Relaxed structures from a DFT study of the gas-phase oxidative addition Ir(C2H4)Cp + HCl → IrH(C2H4)CpCl

They can include metastable forms and fragments. Learned potentials proposed many of the starting structures.

A free molecule (7 C, 1 Cl, 10 H and 1 Ir atoms, singlet), relaxed in ωB97X-D3(BJ):
19
pbc="F F F"
Ir 0.363 -0.387 -0.168
C -0.63 -0.846 -2.014
H -0.104 -1.639 -2.552
H -0.832 0.056 -2.6
C -1.465 -1.198 -0.93
H -1.563 -2.247 -0.639
H -2.307 -0.551 -0.663
C -0.676 0.718 1.545
H -1.648 0.456 1.961
C -0.438 1.562 0.396
H -1.197 2.097 -0.174
C 0.977 1.654 0.196
H 1.479 2.263 -0.554
C 1.613 0.804 1.174
H 2.682 0.649 1.304
C 0.576 0.249 2
H 0.732 -0.472 2.802
Cl 0.958 -2.631 0.179
H 1.48 -0.537 -1.262

The reactants' complex (7 C, 1 Cl, 10 H and 1 Ir atoms, singlet), relaxed in ωB97X-D3(BJ):
19
pbc="F F F"
Ir -0.358 -0.005 0.03
C -0.689 -0.221 -2.013
H -1.554 -0.829 -2.31
H 0.209 -0.467 -2.592
C -0.915 1.155 -1.605
H -1.943 1.538 -1.599
H -0.182 1.921 -1.887
C 1.49 -1.108 0.574
H 1.855 -1.992 0.053
C 1.719 0.273 0.186
H 2.355 0.606 -0.634
C 1.133 1.127 1.204
H 1.185 2.214 1.238
C 0.457 0.288 2.12
H -0.118 0.616 2.985
C 0.676 -1.09 1.729
H 0.289 -1.963 2.254
Cl -2.7 -0.442 0.373
H -2.912 -1.62 -0.106
